Relaxed structures from a DFT study of C at the coincidence interface of Ru(0001) with O-terminated α-quartz SiO2(0001)

They can include metastable forms and reference structures, such as a clean host or a free molecule. Learned potentials proposed many of the starting structures, and made any amorphous part.

A periodic cell (CO48Ru91Si20), relaxed in r2SCAN with the first 25 atoms held:
160
Lattice="9.4652 2.342 0 -6.7608 7.0261 0 0.3336 -0.0335 25.4261" pbc="T T T"
Si 2.09 1.326 21.896
Si 6.592 3.058 21.914
Si 3.557 6.033 21.892
Si -1.089 5.077 21.99
O 6.552 4.449 22.728
O 3.452 4.636 22.679
O 1.813 2.608 22.83
O -4.709 7.048 22.891
O 6.249 1.89 23.028
O -1.665 6.231 23.013
O 3.222 7.204 22.991
O -0.812 3.856 23.058
Ru -3.401 7.061 24.588
Ru -0.599 7.055 24.646
Ru 7.449 2.318 24.739
Ru -0.624 2.4 24.715
Ru 2.076 2.408 24.726
Ru 4.856 2.367 24.683
Ru -1.95 4.682 24.677
Ru 0.694 4.678 24.705
Ru 3.458 4.68 24.659
Ru 6.185 4.686 24.655
Ru 2.101 7.044 24.679
Ru -5.979 7.071 24.673
Ru 4.692 7.06 24.674
Ru 1.76 0.831 1.287
Ru -2.324 3.177 1.298
Ru 0.397 3.174 1.323
Ru 3.113 3.179 1.304
Ru 5.802 3.202 1.311
Ru 8.518 3.175 1.294
Ru -3.665 5.536 1.263
Ru -0.965 5.54 1.285
Ru 1.75 5.517 1.279
Ru 4.46 5.523 1.276
Ru -2.306 7.856 1.277
Ru 0.395 7.862 1.325
Ru 3.083 7.869 1.309
Ru -0.965 2.398 3.442
Ru 1.754 2.398 3.428
Ru 4.445 2.4 3.429
Ru 7.158 2.411 3.445
Ru -2.326 4.746 3.416
Ru 0.4 4.749 3.422
Ru 3.1 4.744 3.437
Ru 5.79 4.75 3.441
Ru -6.367 7.092 3.432
Ru -3.66 7.086 3.428
Ru -0.964 7.087 3.427
Ru 1.744 7.077 3.43
Ru 4.454 7.082 3.428
Ru 1.747 0.833 5.577
Ru -2.32 3.183 5.57
Ru 0.393 3.181 5.565
Ru 3.096 3.184 5.575
Ru 5.792 3.181 5.582
Ru 8.507 3.174 5.576
Ru -3.676 5.524 5.571
Ru -0.963 5.525 5.56
Ru 1.742 5.52 5.575
Ru 4.445 5.527 5.574
Ru -2.317 7.857 5.569
Ru 0.387 7.858 5.559
Ru 3.096 7.862 5.585
Ru -0.962 2.388 7.683
Ru 1.741 2.393 7.696
Ru 4.429 2.384 7.685
Ru 7.149 2.389 7.696
Ru 0.372 4.741 7.699
Ru 3.107 4.738 7.717
Ru 5.787 4.732 7.715
Ru -2.325 4.756 7.671
Ru -6.364 7.084 7.704
Ru -3.663 7.08 7.726
Ru -0.974 7.083 7.701
Ru 1.728 7.085 7.696
Ru 4.451 7.068 7.726
Ru 5.779 3.126 9.843
Ru -2.304 3.172 9.783
Ru 0.378 3.164 9.794
Ru 3.106 3.186 9.838
Ru 8.51 3.168 9.816
Ru 1.738 5.516 9.807
Ru 0.348 7.845 9.834
Ru 3.086 7.845 9.815
Ru 1.772 0.819 9.86
Ru -3.674 5.516 9.867
Ru -1.007 5.532 9.854
Ru 4.454 5.494 9.934
Ru -2.331 7.852 9.91
C 6.691 4.203 11.288
Ru 1.701 2.407 11.83
Ru 0.387 4.716 11.796
Ru -6.409 7.039 11.826
Ru 1.669 7.071 11.819
Ru -0.912 2.426 11.921
Ru -2.375 4.636 11.897
Ru 2.934 4.716 11.897
Ru 4.413 7.175 11.9
Ru 7.256 2.4 11.998
Ru 4.365 2.521 11.952
Ru -3.733 6.988 12.033
Ru -0.892 7.016 11.998
Ru 5.424 4.879 12.535
O -2.247 8.028 13.43
O 8.864 2.187 13.618
O 1.585 4.471 13.586
O 0.496 6.862 13.617
O -2.928 3.789 13.717
O -4.549 5.823 13.742
O 4.289 3.504 13.822
O -0.694 2.438 13.881
Si -0.256 1.085 14.634
Si 1.088 5.681 14.578
Si 4.634 2.139 14.661
Si -3.697 4.833 14.712
O 1.308 1.267 15.041
O 6.127 2.372 15.186
O 2.3 6.343 15.406
O 0.012 5.108 15.624
O -2.569 5.591 15.577
O 4.877 6.245 15.68
O 3.688 1.726 15.887
O 8.49 3.049 16.039
Si 2.167 1.432 16.394
Si 7.025 2.588 16.513
Si -1.332 5.08 16.502
Si 3.482 6.121 16.473
O -1.57 3.586 17.053
O 3.34 4.666 17.147
O 1.687 2.669 17.322
O -4.696 7.122 17.284
O 0.24 8.2 17.267
O 6.489 3.745 17.507
O 3.439 7.22 17.637
O -1.249 6.082 17.754
Si -2.241 2.671 18.206
Si 2.39 3.853 18.173
Si -5.458 6.19 18.368
Si -0.657 7.441 18.37
O 1.249 4.797 18.829
O 4.861 1.297 18.872
O 6.082 5.848 18.97
O 2.684 9.208 18.997
O -1.119 2.192 19.272
O 3.273 3.289 19.387
O -4.363 5.845 19.515
O 0.328 7.133 19.604
Si 4.295 2.244 20.05
Si -0.427 0.969 20.075
Si 1.153 5.837 20.074
Si -3.577 4.584 20.157
O 2.631 6.207 20.574
O 5.508 3.052 20.721
O 0.957 1.408 20.753
O -2.119 4.951 20.76
O 3.534 1.359 21.162
O 8.036 2.77 21.223
O 0.375 5.276 21.364
O 5.052 6.319 21.373

A slab (CO48Ru91Si20), relaxed in r2SCAN with the first 25 atoms held:
160
Lattice="9.4652 2.342 0 -6.7608 7.0261 0 0 0 37.14" pbc="T T F"
Si 2.09 1.326 15.209
Si 6.592 3.058 15.228
Si 3.557 6.033 15.206
Si -1.089 5.077 15.303
O 6.552 4.449 16.041
O 3.452 4.636 15.992
O 1.813 2.608 16.143
O -4.709 7.048 16.205
O 6.249 1.89 16.342
O -1.665 6.231 16.326
O 3.222 7.204 16.305
O -0.812 3.856 16.372
Ru -3.401 7.061 17.901
Ru -0.624 2.4 18.028
Ru 2.076 2.408 18.04
Ru 4.856 2.367 17.996
Ru -1.95 4.682 17.99
Ru 0.694 4.678 18.018
Ru 3.458 4.68 17.973
Ru 6.185 4.686 17.969
Ru 2.101 7.044 17.993
Ru -5.979 7.071 17.987
Ru -0.599 7.055 17.959
Ru 4.692 7.06 17.988
Ru 7.449 2.318 18.052
O -1.026 1.621 6.494
O 3.568 2.662 6.602
O -4.175 4.885 6.571
O 0.579 6.056 6.558
O -0.002 7.23 7.498
O -1.489 2.714 7.587
O 3.102 3.798 7.645
O -4.782 6.004 7.564
Si -0.61 1.423 8.045
Si 4.046 2.572 8.146
Si 0.901 6.043 8.142
Si -3.843 4.814 8.151
O 0.89 1.575 8.555
O 5.559 2.831 8.574
O -2.416 5.197 8.748
O 2.346 6.381 8.729
O 8.151 2.677 8.996
O 4.935 6.061 9.123
O 3.422 1.502 9.179
O 0.188 5.008 9.155
Si 6.696 2.536 9.674
Si 1.921 1.336 9.765
Si -1.273 4.867 9.83
Si 3.469 5.968 9.805
O -0.183 8.068 10.275
O -1.435 3.365 10.4
O 3.212 4.476 10.377
O -4.975 6.905 10.443
O 1.649 2.443 10.915
O 6.556 3.589 10.898
O -1.414 5.905 11.069
O 3.396 6.966 11.071
Si 2.361 3.741 11.549
Si -2.2 2.535 11.561
Si -0.809 7.317 11.564
Si -5.544 6.02 11.676
O 1.246 4.707 12.206
O -1.981 8.202 12.215
O 6.137 5.78 12.271
O 2.642 9.061 12.372
O -1.114 2.09 12.666
O 3.358 3.319 12.733
O -4.344 5.783 12.748
O 0.353 7.096 12.67
Si 1.145 5.86 13.34
Si -0.416 0.858 13.433
Si 4.316 2.203 13.369
Si -3.561 4.537 13.433
O 2.601 6.24 13.905
O 0.984 1.334 14.049
O 5.572 2.991 13.991
O -2.129 4.922 14.083
O 3.552 1.375 14.519
O 8.068 2.717 14.624
O 5.04 6.295 14.646
O 0.337 5.392 14.656
Ru -0.61 0.801 20.036
Ru 2.095 0.802 20.028
Ru -1.985 3.145 20.042
Ru 3.448 3.147 20.04
Ru -3.329 5.504 20.005
Ru -0.629 5.506 20.026
Ru 2.084 5.485 20.018
Ru 4.794 5.491 20.019
Ru -1.968 7.826 20.019
Ru 3.418 7.838 20.049
Ru 0.734 3.143 20.062
Ru 6.139 3.169 20.055
Ru 0.731 7.831 20.069
Ru -0.624 2.369 22.184
Ru 2.092 2.372 22.181
Ru 4.782 2.37 22.177
Ru 7.496 2.381 22.184
Ru -1.985 4.718 22.158
Ru 0.738 4.718 22.164
Ru 3.437 4.715 22.183
Ru 6.128 4.724 22.171
Ru 2.083 7.047 22.172
Ru -6.029 7.064 22.177
Ru -3.321 7.058 22.16
Ru -0.624 7.059 22.171
Ru 4.787 7.054 22.167
Ru -0.619 0.81 24.318
Ru 2.084 0.809 24.327
Ru -1.972 3.154 24.315
Ru 0.729 3.155 24.327
Ru 3.436 3.155 24.314
Ru 6.139 3.153 24.328
Ru -3.329 5.498 24.311
Ru -0.624 5.496 24.308
Ru 2.082 5.496 24.324
Ru 4.785 5.499 24.324
Ru -1.975 7.836 24.325
Ru 0.73 7.839 24.318
Ru 3.433 7.836 24.321
Ru -1.974 4.717 26.439
Ru 0.729 4.716 26.434
Ru 6.138 4.717 26.434
Ru -3.325 7.058 26.436
Ru -0.621 2.375 26.455
Ru 2.08 2.373 26.459
Ru 4.789 2.372 26.458
Ru 7.488 2.376 26.459
Ru 3.434 4.718 26.462
Ru -6.027 7.058 26.458
Ru -0.624 7.059 26.451
Ru 2.082 7.055 26.455
Ru 4.784 7.057 26.453
Ru -0.619 0.809 28.585
Ru 2.088 0.811 28.601
Ru -1.972 3.156 28.583
Ru 0.729 3.156 28.596
Ru 3.434 3.153 28.558
Ru 6.137 3.162 28.602
Ru -3.326 5.493 28.584
Ru -0.626 5.498 28.583
Ru 2.076 5.492 28.6
Ru 4.789 5.497 28.595
Ru -1.975 7.837 28.599
Ru 0.731 7.843 28.586
Ru 3.429 7.837 28.588
Ru -0.624 2.37 30.638
Ru 7.489 2.384 30.643
Ru -1.975 4.717 30.632
Ru 0.669 4.742 30.631
Ru 6.192 4.754 30.631
Ru -3.321 6.993 30.631
Ru -6.021 7.055 30.643
Ru -0.619 7.062 30.637
Ru 2.074 7.053 30.642
Ru 4.78 7.061 30.638
Ru 2.001 2.328 30.704
Ru 4.868 2.329 30.705
Ru 3.433 4.81 30.704
C 3.434 3.155 31.671

A slab (CO48Ru91Si20), relaxed in r2SCAN with the first 25 atoms held:
160
Lattice="9.4652 2.342 0 -6.7608 7.0261 0 0 0 37.14" pbc="T T F"
Si 2.09 1.326 15.209
Si 6.592 3.058 15.228
Si 3.557 6.033 15.206
Si -1.089 5.077 15.303
O 6.552 4.449 16.041
O 3.452 4.636 15.992
O 1.813 2.608 16.143
O -4.709 7.048 16.205
O 6.249 1.89 16.342
O -1.665 6.231 16.326
O 3.222 7.204 16.305
O -0.812 3.856 16.372
Ru -3.401 7.061 17.901
Ru -0.624 2.4 18.028
Ru 2.076 2.408 18.04
Ru 4.856 2.367 17.996
Ru -1.95 4.682 17.99
Ru 0.694 4.678 18.018
Ru 3.458 4.68 17.973
Ru 6.185 4.686 17.969
Ru 2.101 7.044 17.993
Ru -5.979 7.071 17.987
Ru -0.599 7.055 17.959
Ru 4.692 7.06 17.988
Ru 7.449 2.318 18.052
O -1.029 1.629 6.494
O 3.565 2.67 6.601
O -4.173 4.883 6.568
O 0.578 6.055 6.555
O -0.004 7.23 7.494
O -1.493 2.72 7.588
O 3.099 3.804 7.646
O -4.783 6.004 7.557
Si -0.613 1.428 8.045
Si 4.043 2.577 8.145
Si -3.845 4.814 8.148
Si 0.899 6.044 8.14
O 0.886 1.579 8.555
O 5.556 2.834 8.574
O -2.42 5.2 8.749
O 2.342 6.384 8.729
O 8.148 2.68 8.994
O 4.932 6.062 9.12
O 3.419 1.505 9.177
O 0.185 5.009 9.153
Si 6.693 2.538 9.673
Si 1.919 1.338 9.764
Si -1.276 4.868 9.829
Si 3.467 5.97 9.803
O -0.185 8.07 10.273
O -1.437 3.366 10.4
O 3.21 4.479 10.377
O -4.976 6.907 10.441
O 1.648 2.445 10.916
O 6.555 3.589 10.898
O -1.415 5.906 11.069
O 3.396 6.967 11.07
Si 2.36 3.743 11.549
Si -2.201 2.536 11.561
Si -0.809 7.318 11.563
Si -5.544 6.021 11.674
O 1.245 4.708 12.206
O -1.982 8.204 12.214
O 6.136 5.781 12.271
O 2.642 9.063 12.371
O -1.115 2.091 12.666
O 3.358 3.321 12.733
O -4.344 5.784 12.747
O 0.352 7.097 12.669
Si 1.144 5.861 13.34
Si -0.417 0.859 13.432
Si 4.316 2.204 13.368
Si -3.562 4.538 13.433
O 2.6 6.241 13.905
O 0.984 1.334 14.049
O 5.572 2.991 13.991
O -2.129 4.922 14.083
O 3.552 1.375 14.518
O 8.068 2.717 14.624
O 5.039 6.296 14.645
O 0.337 5.393 14.656
Ru -0.61 0.802 20.036
Ru 2.095 0.8 20.028
Ru -1.985 3.144 20.041
Ru 3.448 3.147 20.043
Ru -3.328 5.505 20.004
Ru -0.628 5.506 20.024
Ru 2.084 5.486 20.016
Ru 4.795 5.492 20.019
Ru -1.966 7.827 20.02
Ru 3.418 7.838 20.049
Ru 0.734 3.143 20.06
Ru 6.14 3.169 20.056
Ru 0.733 7.831 20.069
Ru -0.624 2.371 22.182
Ru 2.091 2.372 22.174
Ru 4.784 2.37 22.169
Ru 7.498 2.381 22.188
Ru -1.983 4.718 22.156
Ru 0.74 4.718 22.169
Ru 3.437 4.714 22.177
Ru 6.13 4.724 22.174
Ru 2.083 7.047 22.172
Ru -6.029 7.063 22.178
Ru -3.321 7.058 22.162
Ru -0.623 7.057 22.169
Ru 4.789 7.053 22.163
Ru -0.618 0.813 24.322
Ru 2.086 0.814 24.317
Ru -1.97 3.154 24.321
Ru 0.733 3.157 24.326
Ru 3.433 3.156 24.322
Ru 6.138 3.154 24.327
Ru -3.327 5.498 24.309
Ru -0.619 5.492 24.307
Ru 2.084 5.491 24.324
Ru 4.784 5.497 24.313
Ru -1.974 7.837 24.321
Ru 0.731 7.837 24.322
Ru 3.435 7.834 24.324
Ru -1.974 4.714 26.439
Ru 6.142 4.717 26.441
Ru -6.029 7.056 26.445
Ru -3.322 7.058 26.441
Ru -0.622 7.059 26.441
Ru 4.786 7.061 26.441
Ru -0.617 2.377 26.458
Ru 2.084 2.377 26.469
Ru 4.784 2.376 26.455
Ru 7.492 2.372 26.455
Ru 0.733 4.714 26.467
Ru 3.434 4.714 26.471
Ru 2.084 7.053 26.454
Ru -0.616 0.809 28.58
Ru 2.087 0.799 28.555
Ru -1.973 3.155 28.583
Ru 0.735 3.155 28.603
Ru 3.433 3.155 28.601
Ru 6.14 3.16 28.581
Ru -3.325 5.496 28.587
Ru -0.635 5.501 28.554
Ru 2.084 5.495 28.599
Ru 4.801 5.505 28.552
Ru -1.973 7.838 28.584
Ru 0.728 7.835 28.581
Ru 3.435 7.838 28.586
Ru -0.665 2.35 30.637
Ru 4.832 2.351 30.638
Ru 7.491 2.374 30.627
Ru -1.968 4.701 30.628
Ru 6.144 4.711 30.627
Ru -6.032 7.055 30.626
Ru -3.314 7.073 30.628
Ru -0.624 7.062 30.625
Ru 2.084 7.108 30.638
Ru 4.768 7.062 30.629
Ru 2.083 2.285 30.749
Ru 0.648 4.752 30.749
Ru 3.517 4.768 30.751
C 2.088 3.94 31.717
